Relaxed crystal structures

Mg7RuMo16O56 (P1), relaxed in HSE06:
{"group": "P1", "cell": {"a": 8.11, "b": 11.443, "c": 15.386, "alpha": 90.12, "beta": 114.66, "gamma": 89.86}, "sites": [["Ru", "1a", 0.009, 0.0627, 0.4108], ["Mg", "1a", 0.994, 0.3138, 0.091], ["Mg", "1a", 0.9923, 0.4369, 0.5911], ["Mg", "1a", 0.0078, 0.1864, 0.9089], ["Mg", "1a", 0.0076, 0.5615, 0.4087], ["Mg", "1a", 0.9949, 0.8142, 0.0929], ["Mg", "1a", 0.9917, 0.9356, 0.5906], ["Mg", "1a", 0.0069, 0.6872, 0.9089], ["Mo", "1a", 0.2447, 0.3114, 0.3578], ["Mo", "1a", 0.7598, 0.0634, 0.1456], ["Mo", "1a", 0.7551, 0.1866, 0.6405], ["Mo", "1a", 0.2439, 0.4369, 0.859], ["Mo", "1a", 0.2436, 0.8135, 0.3612], ["Mo", "1a", 0.7571, 0.5631, 0.1406], ["Mo", "1a", 0.7556, 0.6877, 0.6406], ["Mo", "1a", 0.2443, 0.9365, 0.8588], ["Mo", "1a", 0.293, 0.0686, 0.1244], ["Mo", "1a", 0.7113, 0.3144, 0.3796], ["Mo", "1a", 0.7082, 0.432, 0.8774], ["Mo", "1a", 0.2921, 0.1813, 0.6233], ["Mo", "1a", 0.2921, 0.5681, 0.1223], ["Mo", "1a", 0.7052, 0.8173, 0.3755], ["Mo", "1a", 0.7088, 0.9328, 0.8775], ["Mo", "1a", 0.2912, 0.6818, 0.6223], ["O", "1a", 0.1352, 0.3154, 0.2355], ["O", "1a", 0.8695, 0.0555, 0.2685], ["O", "1a", 0.8691, 0.1903, 0.7626], ["O", "1a", 0.1299, 0.4417, 0.7368], ["O", "1a", 0.129, 0.8086, 0.2391], ["O", "1a", 0.873, 0.5558, 0.2626], ["O", "1a", 0.8708, 0.6932, 0.7627], ["O", "1a", 0.1294, 0.9414, 0.7366], ["O", "1a", 0.145, 0.0641, 0.56], ["O", "1a", 0.8568, 0.3165, 0.9394], ["O", "1a", 0.8559, 0.4327, 0.4401], ["O", "1a", 0.1441, 0.1832, 0.0605], ["O", "1a", 0.1431, 0.566, 0.5609], ["O", "1a", 0.8577, 0.8178, 0.9402], ["O", "1a", 0.8565, 0.9333, 0.437], ["O", "1a", 0.1435, 0.6839, 0.0607], ["O", "1a", 0.177, 0.3113, 0.5901], ["O", "1a", 0.8219, 0.0636, 0.9098], ["O", "1a", 0.8348, 0.1862, 0.4147], ["O", "1a", 0.1781, 0.4378, 0.0888], ["O", "1a", 0.1765, 0.8123, 0.5905], ["O", "1a", 0.8215, 0.5629, 0.9079], ["O", "1a", 0.8199, 0.6866, 0.4074], ["O", "1a", 0.1808, 0.9374, 0.0926], ["O", "1a", 0.1827, 0.0551, 0.9088], ["O", "1a", 0.8177, 0.3054, 0.5917], ["O", "1a", 0.8164, 0.4454, 0.0885], ["O", "1a", 0.1713, 0.1899, 0.3993], ["O", "1a", 0.1824, 0.5556, 0.909], ["O", "1a", 0.8161, 0.8056, 0.5897], ["O", "1a", 0.822, 0.9454, 0.0951], ["O", "1a", 0.1838, 0.6938, 0.4109], ["O", "1a", 0.1812, 0.3123, 0.8989], ["O", "1a", 0.8181, 0.0625, 0.5993], ["O", "1a", 0.8265, 0.1884, 0.1077], ["O", "1a", 0.1847, 0.4343, 0.4023], ["O", "1a", 0.1822, 0.8121, 0.8994], ["O", "1a", 0.8178, 0.5625, 0.6006], ["O", "1a", 0.8196, 0.6882, 0.1012], ["O", "1a", 0.1784, 0.9379, 0.4023], ["O", "1a", 0.3487, 0.0891, 0.2417], ["O", "1a", 0.6528, 0.3315, 0.2619], ["O", "1a", 0.648, 0.4114, 0.7598], ["O", "1a", 0.3499, 0.1616, 0.7406], ["O", "1a", 0.3498, 0.5859, 0.2399], ["O", "1a", 0.6423, 0.8351, 0.2576], ["O", "1a", 0.6508, 0.9136, 0.7599], ["O", "1a", 0.3507, 0.6631, 0.74], ["O", "1a", 0.4968, 0.3075, 0.3984], ["O", "1a", 0.5084, 0.0661, 0.1069], ["O", "1a", 0.5041, 0.1849, 0.6025], ["O", "1a", 0.494, 0.4352, 0.8964], ["O", "1a", 0.4941, 0.8169, 0.3976], ["O", "1a", 0.5073, 0.5651, 0.1041], ["O", "1a", 0.5058, 0.6856, 0.6038], ["O", "1a", 0.4946, 0.9352, 0.8964]]}

Mg7OsMo16O56 (P1), relaxed in HSE06:
{"group": "P1", "cell": {"a": 8.106, "b": 11.442, "c": 15.389, "alpha": 90.13, "beta": 114.66, "gamma": 89.81}, "sites": [["Os", "1a", 0.0084, 0.0627, 0.4102], ["Mg", "1a", 0.9946, 0.3139, 0.0911], ["Mg", "1a", 0.992, 0.4371, 0.5911], ["Mg", "1a", 0.0082, 0.1863, 0.9093], ["Mg", "1a", 0.0072, 0.5612, 0.4087], ["Mg", "1a", 0.9957, 0.8143, 0.0931], ["Mg", "1a", 0.9917, 0.9352, 0.5911], ["Mg", "1a", 0.007, 0.6871, 0.9089], ["Mo", "1a", 0.2444, 0.311, 0.3575], ["Mo", "1a", 0.7606, 0.0638, 0.1462], ["Mo", "1a", 0.7551, 0.1865, 0.6406], ["Mo", "1a", 0.2438, 0.4367, 0.8588], ["Mo", "1a", 0.2426, 0.8132, 0.3614], ["Mo", "1a", 0.7575, 0.5633, 0.1406], ["Mo", "1a", 0.7556, 0.6881, 0.6406], ["Mo", "1a", 0.2445, 0.9362, 0.8589], ["Mo", "1a", 0.2933, 0.0685, 0.1251], ["Mo", "1a", 0.7109, 0.3144, 0.3796], ["Mo", "1a", 0.7082, 0.4319, 0.8773], ["Mo", "1a", 0.2919, 0.181, 0.6236], ["Mo", "1a", 0.2924, 0.5678, 0.1223], ["Mo", "1a", 0.7042, 0.8177, 0.3757], ["Mo", "1a", 0.7091, 0.933, 0.8776], ["Mo", "1a", 0.2907, 0.682, 0.622], ["O", "1a", 0.1362, 0.317, 0.2353], ["O", "1a", 0.8697, 0.0555, 0.2699], ["O", "1a", 0.8688, 0.1899, 0.7627], ["O", "1a", 0.1305, 0.4415, 0.7366], ["O", "1a", 0.1294, 0.8075, 0.2392], ["O", "1a", 0.8733, 0.5561, 0.2627], ["O", "1a", 0.8709, 0.6941, 0.7626], ["O", "1a", 0.13, 0.9408, 0.7366], ["O", "1a", 0.1442, 0.0637, 0.5582], ["O", "1a", 0.8571, 0.3165, 0.9394], ["O", "1a", 0.8553, 0.4327, 0.4404], ["O", "1a", 0.1444, 0.1831, 0.0606], ["O", "1a", 0.1429, 0.566, 0.5611], ["O", "1a", 0.8581, 0.818, 0.9403], ["O", "1a", 0.8575, 0.9345, 0.4364], ["O", "1a", 0.1435, 0.6837, 0.0607], ["O", "1a", 0.1769, 0.311, 0.5899], ["O", "1a", 0.8219, 0.0638, 0.91], ["O", "1a", 0.838, 0.1861, 0.4144], ["O", "1a", 0.1786, 0.4377, 0.0883], ["O", "1a", 0.176, 0.8126, 0.5899], ["O", "1a", 0.8211, 0.5629, 0.9075], ["O", "1a", 0.8192, 0.6869, 0.4078], ["O", "1a", 0.1816, 0.9372, 0.0928], ["O", "1a", 0.1824, 0.0549, 0.9084], ["O", "1a", 0.818, 0.3055, 0.5922], ["O", "1a", 0.8169, 0.4458, 0.0884], ["O", "1a", 0.1671, 0.1882, 0.3969], ["O", "1a", 0.1819, 0.5555, 0.9086], ["O", "1a", 0.8157, 0.8058, 0.5892], ["O", "1a", 0.8239, 0.9454, 0.0962], ["O", "1a", 0.1838, 0.6936, 0.4117], ["O", "1a", 0.181, 0.312, 0.8987], ["O", "1a", 0.8189, 0.0627, 0.5993], ["O", "1a", 0.8283, 0.189, 0.1089], ["O", "1a", 0.1847, 0.4334, 0.403], ["O", "1a", 0.1826, 0.8119, 0.8995], ["O", "1a", 0.818, 0.5627, 0.6011], ["O", "1a", 0.8196, 0.6885, 0.1012], ["O", "1a", 0.1733, 0.9384, 0.4012], ["O", "1a", 0.3476, 0.089, 0.2422], ["O", "1a", 0.6512, 0.3322, 0.2619], ["O", "1a", 0.6474, 0.4108, 0.7597], ["O", "1a", 0.3479, 0.16, 0.7405], ["O", "1a", 0.3499, 0.5853, 0.2399], ["O", "1a", 0.6402, 0.8348, 0.2577], ["O", "1a", 0.6509, 0.9141, 0.76], ["O", "1a", 0.3503, 0.6638, 0.7397], ["O", "1a", 0.4971, 0.3051, 0.3992], ["O", "1a", 0.5087, 0.0663, 0.108], ["O", "1a", 0.5039, 0.1845, 0.6027], ["O", "1a", 0.4941, 0.4351, 0.8965], ["O", "1a", 0.4939, 0.8187, 0.3985], ["O", "1a", 0.5076, 0.5653, 0.104], ["O", "1a", 0.5059, 0.6858, 0.6038], ["O", "1a", 0.495, 0.9351, 0.8967]]}

Mg8PtMo15O56 (P1), relaxed in HSE06:
{"group": "P1", "cell": {"a": 8.129, "b": 11.485, "c": 15.406, "alpha": 90.26, "beta": 113.41, "gamma": 90.52}, "sites": [["Mg", "1a", 0.009, 0.0627, 0.4108], ["Mg", "1a", 0.9625, 0.3185, 0.0938], ["Mg", "1a", 0.9862, 0.4394, 0.5933], ["Mg", "1a", -0.028, 0.1952, 0.9017], ["Mg", "1a", 0.003, 0.565, 0.4114], ["Mg", "1a", 0.9602, 0.8085, 0.0934], ["Mg", "1a", 0.9855, 0.9371, 0.5913], ["Mg", "1a", -0.0131, 0.6943, 0.9089], ["Mo", "1a", 0.24, 0.3163, 0.3602], ["Mo", "1a", 0.7707, 0.0605, 0.1522], ["Mo", "1a", 0.7422, 0.1894, 0.6382], ["Mo", "1a", 0.2214, 0.4459, 0.8583], ["Mo", "1a", 0.2406, 0.8152, 0.3549], ["Mo", "1a", 0.7307, 0.5634, 0.1488], ["Mo", "1a", 0.7463, 0.6885, 0.643], ["Mo", "1a", 0.2247, 0.9436, 0.8554], ["Pt", "1a", 0.3065, 0.1278, 0.0965], ["Mo", "1a", 0.7086, 0.3179, 0.3821], ["Mo", "1a", 0.6833, 0.4424, 0.8761], ["Mo", "1a", 0.2815, 0.1847, 0.6215], ["Mo", "1a", 0.2621, 0.5761, 0.1241], ["Mo", "1a", 0.7137, 0.813, 0.3806], ["Mo", "1a", 0.6913, 0.9339, 0.8845], ["Mo", "1a", 0.2827, 0.6853, 0.6237], ["O", "1a", 0.1303, 0.3035, 0.2395], ["O", "1a", 0.9129, 0.0536, 0.2704], ["O", "1a", 0.8441, 0.2025, 0.7588], ["O", "1a", 0.1137, 0.4492, 0.7373], ["O", "1a", 0.1232, 0.8218, 0.2339], ["O", "1a", 0.8477, 0.5601, 0.2689], ["O", "1a", 0.8553, 0.6952, 0.7638], ["O", "1a", 0.1271, 0.9374, 0.7341], ["O", "1a", 0.133, 0.0696, 0.56], ["O", "1a", 0.8214, 0.3259, 0.9355], ["O", "1a", 0.8577, 0.4323, 0.4442], ["O", "1a", 0.0899, 0.1993, 0.0464], ["O", "1a", 0.1388, 0.5687, 0.5614], ["O", "1a", 0.8423, 0.8208, 0.9448], ["O", "1a", 0.8557, 0.932, 0.441], ["O", "1a", 0.1249, 0.6938, 0.0623], ["O", "1a", 0.1715, 0.3152, 0.5938], ["O", "1a", 0.7999, 0.0664, 0.906], ["O", "1a", 0.8153, 0.1859, 0.4076], ["O", "1a", 0.1428, 0.4477, 0.0908], ["O", "1a", 0.1697, 0.8137, 0.5882], ["O", "1a", 0.8024, 0.571, 0.9122], ["O", "1a", 0.8228, 0.6845, 0.4213], ["O", "1a", 0.2346, 0.9904, 0.1158], ["O", "1a", 0.1499, 0.0668, 0.8923], ["O", "1a", 0.8065, 0.3055, 0.5866], ["O", "1a", 0.7916, 0.4458, 0.0986], ["O", "1a", 0.181, 0.2003, 0.4137], ["O", "1a", 0.1611, 0.5645, 0.9089], ["O", "1a", 0.8086, 0.807, 0.5932], ["O", "1a", 0.8183, 0.9494, 0.0865], ["O", "1a", 0.1702, 0.6967, 0.4006], ["O", "1a", 0.1528, 0.3221, 0.8968], ["O", "1a", 0.8121, 0.0631, 0.6042], ["O", "1a", 0.8002, 0.1926, 0.1074], ["O", "1a", 0.1747, 0.4424, 0.3968], ["O", "1a", 0.1549, 0.8245, 0.8994], ["O", "1a", 0.8107, 0.5644, 0.6031], ["O", "1a", 0.7956, 0.6864, 0.1071], ["O", "1a", 0.1941, 0.9374, 0.4047], ["O", "1a", 0.4351, 0.245, 0.0874], ["O", "1a", 0.6539, 0.3416, 0.2666], ["O", "1a", 0.6303, 0.4263, 0.7593], ["O", "1a", 0.3393, 0.1639, 0.7377], ["O", "1a", 0.3109, 0.5959, 0.24], ["O", "1a", 0.679, 0.8207, 0.266], ["O", "1a", 0.629, 0.9068, 0.7685], ["O", "1a", 0.3307, 0.6694, 0.7397], ["O", "1a", 0.4881, 0.3148, 0.3961], ["O", "1a", 0.5472, 0.0459, 0.1438], ["O", "1a", 0.4943, 0.1864, 0.6002], ["O", "1a", 0.469, 0.4448, 0.8958], ["O", "1a", 0.4881, 0.814, 0.3881], ["O", "1a", 0.4819, 0.5664, 0.1116], ["O", "1a", 0.4979, 0.6865, 0.6055], ["O", "1a", 0.4751, 0.942, 0.9021]]}

Mg7GeMo16O56 (P1), relaxed in HSE06:
{"group": "P1", "cell": {"a": 8.148, "b": 11.486, "c": 15.574, "alpha": 90.92, "beta": 114.85, "gamma": 90.12}, "sites": [["Ge", "1a", 0.0135, 0.0722, 0.4004], ["Mg", "1a", 0.9886, 0.3187, 0.0867], ["Mg", "1a", 0.9917, 0.4327, 0.5909], ["Mg", "1a", 0.0098, 0.1867, 0.9085], ["Mg", "1a", 0.0018, 0.5666, 0.409], ["Mg", "1a", 0.9924, 0.8138, 0.0897], ["Mg", "1a", 0.9972, 0.9346, 0.6004], ["Mg", "1a", 0.0099, 0.6841, 0.9101], ["Mo", "1a", 0.2362, 0.3223, 0.3521], ["Mo", "1a", 0.7586, 0.0641, 0.1372], ["Mo", "1a", 0.7586, 0.1853, 0.6439], ["Mo", "1a", 0.2445, 0.4356, 0.8582], ["Mo", "1a", 0.2375, 0.8138, 0.3563], ["Mo", "1a", 0.7553, 0.5669, 0.1406], ["Mo", "1a", 0.7561, 0.6809, 0.646], ["Mo", "1a", 0.2481, 0.9361, 0.8661], ["Mo", "1a", 0.2916, 0.0739, 0.122], ["Mo", "1a", 0.6828, 0.3418, 0.3592], ["Mo", "1a", 0.7082, 0.431, 0.8771], ["Mo", "1a", 0.3082, 0.189, 0.6421], ["Mo", "1a", 0.2931, 0.5723, 0.1232], ["Mo", "1a", 0.704, 0.8107, 0.3807], ["Mo", "1a", 0.7099, 0.9294, 0.8791], ["Mo", "1a", 0.293, 0.6797, 0.627], ["O", "1a", 0.1193, 0.3179, 0.2316], ["O", "1a", 0.8975, 0.0583, 0.2579], ["O", "1a", 0.8802, 0.1904, 0.7647], ["O", "1a", 0.1269, 0.4391, 0.7375], ["O", "1a", 0.1213, 0.81, 0.2356], ["O", "1a", 0.8763, 0.5667, 0.2611], ["O", "1a", 0.8695, 0.6834, 0.7671], ["O", "1a", 0.1262, 0.9426, 0.7462], ["O", "1a", 0.1739, 0.065, 0.5964], ["O", "1a", 0.8555, 0.3163, 0.9386], ["O", "1a", 0.8574, 0.4342, 0.4381], ["O", "1a", 0.1431, 0.1868, 0.0597], ["O", "1a", 0.1413, 0.5669, 0.5606], ["O", "1a", 0.8593, 0.8159, 0.9403], ["O", "1a", 0.8508, 0.9174, 0.454], ["O", "1a", 0.1447, 0.6853, 0.0607], ["O", "1a", 0.1782, 0.3101, 0.5936], ["O", "1a", 0.8252, 0.0601, 0.9076], ["O", "1a", 0.765, 0.2048, 0.3638], ["O", "1a", 0.1781, 0.4416, 0.0909], ["O", "1a", 0.1825, 0.8106, 0.5993], ["O", "1a", 0.8251, 0.5605, 0.9118], ["O", "1a", 0.8094, 0.6779, 0.4074], ["O", "1a", 0.1776, 0.9427, 0.0951], ["O", "1a", 0.1936, 0.0542, 0.92], ["O", "1a", 0.8166, 0.3018, 0.5928], ["O", "1a", 0.8121, 0.4462, 0.0907], ["O", "1a", 0.1897, 0.195, 0.3988], ["O", "1a", 0.185, 0.5543, 0.9088], ["O", "1a", 0.8223, 0.8006, 0.6026], ["O", "1a", 0.8087, 0.9461, 0.0827], ["O", "1a", 0.1692, 0.7012, 0.4064], ["O", "1a", 0.1838, 0.3128, 0.8996], ["O", "1a", 0.815, 0.0598, 0.6017], ["O", "1a", 0.8141, 0.1878, 0.0956], ["O", "1a", 0.1673, 0.4399, 0.3965], ["O", "1a", 0.1867, 0.8112, 0.9046], ["O", "1a", 0.8176, 0.5586, 0.6021], ["O", "1a", 0.8181, 0.6885, 0.0987], ["O", "1a", 0.1913, 0.945, 0.3984], ["O", "1a", 0.3471, 0.1014, 0.2371], ["O", "1a", 0.617, 0.3866, 0.2469], ["O", "1a", 0.653, 0.4121, 0.7608], ["O", "1a", 0.3753, 0.1939, 0.7606], ["O", "1a", 0.3473, 0.5956, 0.2391], ["O", "1a", 0.6628, 0.8422, 0.2678], ["O", "1a", 0.6473, 0.9052, 0.7629], ["O", "1a", 0.351, 0.6571, 0.7426], ["O", "1a", 0.4815, 0.3378, 0.3888], ["O", "1a", 0.5145, 0.0669, 0.1104], ["O", "1a", 0.5117, 0.1845, 0.6136], ["O", "1a", 0.4943, 0.4367, 0.8947], ["O", "1a", 0.4835, 0.8069, 0.3934], ["O", "1a", 0.5058, 0.5739, 0.1044], ["O", "1a", 0.5051, 0.6808, 0.6072], ["O", "1a", 0.4956, 0.935, 0.8975]]}

Mg7RuMo16O56 (P1), relaxed in HSE06:
{"group": "P1", "cell": {"a": 8.185, "b": 11.424, "c": 15.582, "alpha": 90.27, "beta": 115.96, "gamma": 88.54}, "sites": [["Ru", "1a", 0.3568, 0.2627, 0.1754], ["Mg", "1a", -0.0191, 0.0603, 0.4021], ["Mg", "1a", 1.0028, 0.4399, 0.5947], ["Mg", "1a", 0.0118, 0.1947, 0.9053], ["Mg", "1a", -0.0057, 0.5645, 0.4066], ["Mg", "1a", 1.01, 0.8015, 0.093], ["Mg", "1a", 0.9962, 0.9335, 0.5921], ["Mg", "1a", 0.0131, 0.6851, 0.9082], ["Mo", "1a", 0.233, 0.3039, 0.3614], ["Mo", "1a", 0.6754, 0.0984, 0.1396], ["Mo", "1a", 0.7526, 0.1934, 0.6346], ["Mo", "1a", 0.2539, 0.4331, 0.8599], ["Mo", "1a", 0.2357, 0.8047, 0.3616], ["Mo", "1a", 0.7579, 0.6077, 0.1415], ["Mo", "1a", 0.7602, 0.6919, 0.6417], ["Mo", "1a", 0.2535, 0.9317, 0.8601], ["Mo", "1a", 0.2945, 0.0534, 0.1222], ["Mo", "1a", 0.6927, 0.3191, 0.4098], ["Mo", "1a", 0.6989, 0.4436, 0.8621], ["Mo", "1a", 0.2918, 0.1747, 0.6214], ["Mo", "1a", 0.3181, 0.5678, 0.1271], ["Mo", "1a", 0.6975, 0.8182, 0.3863], ["Mo", "1a", 0.7114, 0.9381, 0.8729], ["Mo", "1a", 0.2954, 0.6762, 0.6203], ["O", "1a", 0.1887, 0.2875, 0.2423], ["O", "1a", 0.8254, 0.0694, 0.2573], ["O", "1a", 0.8792, 0.2088, 0.7538], ["O", "1a", 0.1335, 0.4369, 0.7374], ["O", "1a", 0.1386, 0.7844, 0.2405], ["O", "1a", 0.858, 0.5937, 0.2644], ["O", "1a", 0.8846, 0.7013, 0.7627], ["O", "1a", 0.1378, 0.9285, 0.7377], ["O", "1a", 0.1429, 0.0615, 0.5583], ["O", "1a", 0.8508, 0.3276, 0.9117], ["O", "1a", 0.8429, 0.4365, 0.4426], ["O", "1a", 0.1729, 0.1787, 0.0523], ["O", "1a", 0.1493, 0.5599, 0.5588], ["O", "1a", 0.8739, 0.8295, 0.9442], ["O", "1a", 0.8449, 0.9359, 0.4416], ["O", "1a", 0.1332, 0.6674, 0.0596], ["O", "1a", 0.1738, 0.3063, 0.5894], ["O", "1a", 0.817, 0.0701, 0.8918], ["O", "1a", 0.8064, 0.1896, 0.417], ["O", "1a", 0.2767, 0.4194, 0.1089], ["O", "1a", 0.1741, 0.8066, 0.5874], ["O", "1a", 0.812, 0.5743, 0.8951], ["O", "1a", 0.8195, 0.6884, 0.4199], ["O", "1a", 0.1403, 0.9499, 0.116], ["O", "1a", 0.174, 0.0516, 0.8996], ["O", "1a", 0.8032, 0.3082, 0.5734], ["O", "1a", 0.8407, 0.4998, 0.0966], ["O", "1a", 0.1523, 0.1871, 0.4009], ["O", "1a", 0.1855, 0.5501, 0.9088], ["O", "1a", 0.8104, 0.8097, 0.588], ["O", "1a", 0.7872, 1.0949, 0.0714], ["O", "1a", 0.186, 0.6882, 0.4163], ["O", "1a", 0.2024, 0.3062, 0.8998], ["O", "1a", 0.8236, 0.066, 0.6024], ["O", "1a", 0.5501, 0.2307, 0.1248], ["O", "1a", 0.1337, 0.4311, 0.3776], ["O", "1a", 0.201, 0.8094, 0.9063], ["O", "1a", 0.8274, 0.5664, 0.6037], ["O", "1a", 0.7983, 0.7428, 0.1034], ["O", "1a", 0.1469, 0.9312, 0.3864], ["O", "1a", 0.4258, 0.0988, 0.2413], ["O", "1a", 0.5531, 0.337, 0.2887], ["O", "1a", 0.6155, 0.4317, 0.7419], ["O", "1a", 0.3519, 0.1532, 0.7379], ["O", "1a", 0.3896, 0.5938, 0.2437], ["O", "1a", 0.6266, 0.8325, 0.2681], ["O", "1a", 0.6446, 0.9047, 0.7573], ["O", "1a", 0.354, 0.6578, 0.737], ["O", "1a", 0.4805, 0.3085, 0.4344], ["O", "1a", 0.4748, -0.0057, 0.0908], ["O", "1a", 0.5087, 0.1799, 0.6059], ["O", "1a", 0.5008, 0.437, 0.8946], ["O", "1a", 0.4856, 0.8175, 0.4061], ["O", "1a", 0.5062, 0.5951, 0.0958], ["O", "1a", 0.5116, 0.6854, 0.6059], ["O", "1a", 0.5043, 0.9392, 0.8961]]}
